Relaxed crystal structures

AlTeBr (Pnnm), relaxed in r2SCAN+rVV10:
{"group": "Pnnm", "cell": {"a": 6.026, "b": 15.446, "c": 4.093}, "sites": [["Al", "4g", 0.4649, 0.3137, 0], ["Te", "4g", 0.2406, 0.1663, 0], ["Br", "4g", 0.2333, 0.43, 0]]}

Mg3Te2Se (Imm2), relaxed in r2SCAN+rVV10:
{"group": "Imm2", "cell": {"a": 4.435, "b": 13.321, "c": 6.245}, "sites": [["Mg", "2b", 0, 0.5, 0.289], ["Mg", "4d", 0, 0.1571, 0.2496], ["Te", "4d", 0, 0.3353, 0.0152], ["Se", "2a", 0, 0, 0.0093]]}

Mg4Te3I2 (I-4m2), relaxed in r2SCAN+rVV10:
{"group": "I-4m2", "cell": {"a": 4.497, "c": 31.901}, "sites": [["Mg", "4f", 0, 0.5, 0.0513], ["Mg", "4f", 0, 0.5, 0.8463], ["Te", "2a", 0, 0, 0], ["Te", "4e", 0, 0, 0.3974], ["I", "4e", 0, 0, 0.2041]]}

Mg4Te3Br2 (I-4m2), relaxed in r2SCAN+rVV10:
{"group": "I-4m2", "cell": {"a": 4.453, "c": 29.391}, "sites": [["Mg", "4f", 0, 0.5, 0.0564], ["Mg", "4f", 0, 0.5, 0.8317], ["Te", "2a", 0, 0, 0], ["Te", "4e", 0, 0, 0.3874], ["Br", "4e", 0, 0, 0.2118]]}

Mg2Cd2Te3I2 (I-4m2), relaxed in rev-vdW-DF2:
{"group": "I-4m2", "cell": {"a": 4.556, "c": 31.964}, "sites": [["Cd", "4f", 0, 0.5, 0.0524], ["Mg", "4f", 0, 0.5, 0.8445], ["Te", "2a", 0, 0, 0], ["Te", "4e", 0, 0, 0.3949], ["I", "4e", 0, 0, 0.2056]]}

Mg2Zn2Te3I2 (I-4m2), relaxed in r2SCAN+rVV10:
{"group": "I-4m2", "cell": {"a": 4.361, "c": 31.459}, "sites": [["Zn", "4f", 0, 0.5, 0.0476], ["Mg", "4f", 0, 0.5, 0.8509], ["Te", "2a", 0, 0, 0], ["Te", "4e", 0, 0, 0.4047], ["I", "4e", 0, 0, 0.2022]]}

Cd4Te3I2 (I-4m2), relaxed in rev-vdW-DF2:
{"group": "I-4m2", "cell": {"a": 4.584, "c": 32.051}, "sites": [["Cd", "4f", 0, 0.5, 0.0519], ["Cd", "4f", 0, 0.5, 0.8448], ["Te", "2a", 0, 0, 0], ["Te", "4e", 0, 0, 0.3963], ["I", "4e", 0, 0, 0.2079]]}

Mg2Hg2Te3I2 (I-4m2), relaxed in rev-vdW-DF2:
{"group": "I-4m2", "cell": {"a": 4.575, "c": 31.936}, "sites": [["Hg", "4f", 0, 0.5, 0.0527], ["Mg", "4f", 0, 0.5, 0.8441], ["Te", "2a", 0, 0, 0], ["Te", "4e", 0, 0, 0.3941], ["I", "4e", 0, 0, 0.2058]]}

Mg2Hg2Te3I2 (I-4m2), relaxed in r2SCAN+rVV10:
{"group": "I-4m2", "cell": {"a": 4.541, "c": 31.771}, "sites": [["Hg", "4f", 0, 0.5, 0.0523], ["Mg", "4f", 0, 0.5, 0.8448], ["Te", "2a", 0, 0, 0], ["Te", "4e", 0, 0, 0.3948], ["I", "4e", 0, 0, 0.205]]}

Mg2Hg2Te3I2 (P-3m1), relaxed in r2SCAN+rVV10:
{"group": "P-3m1", "cell": {"a": 4.327, "c": 18.234}, "sites": [["Te", "1a", 0, 0, 0], ["Hg", "2d", "1/3", "2/3", 0.0907], ["Te", "2d", "1/3", "2/3", 0.2362], ["Mg", "2c", 0, 0, 0.3142], ["I", "2d", "1/3", "2/3", 0.5946]]}

Mg2Hg2Te3I2 (P-4m2), relaxed in r2SCAN+rVV10:
{"group": "P-4m2", "cell": {"a": 4.535, "c": 31.87}, "sites": [["Te", "1a", 0, 0, 0], ["Hg", "2g", 0, 0.5, 0.0524], ["Te", "2f", 0.5, 0.5, 0.1048], ["Hg", "2g", 0, 0.5, 0.8429], ["Te", "2e", 0, 0, 0.2099], ["Mg", "2g", 0, 0.5, 0.2599], ["I", "2f", 0.5, 0.5, 0.3097], ["I", "2e", 0, 0, 0.3997], ["Mg", "2g", 0, 0.5, 0.4495], ["Te", "1c", 0.5, 0.5, 0.5]]}
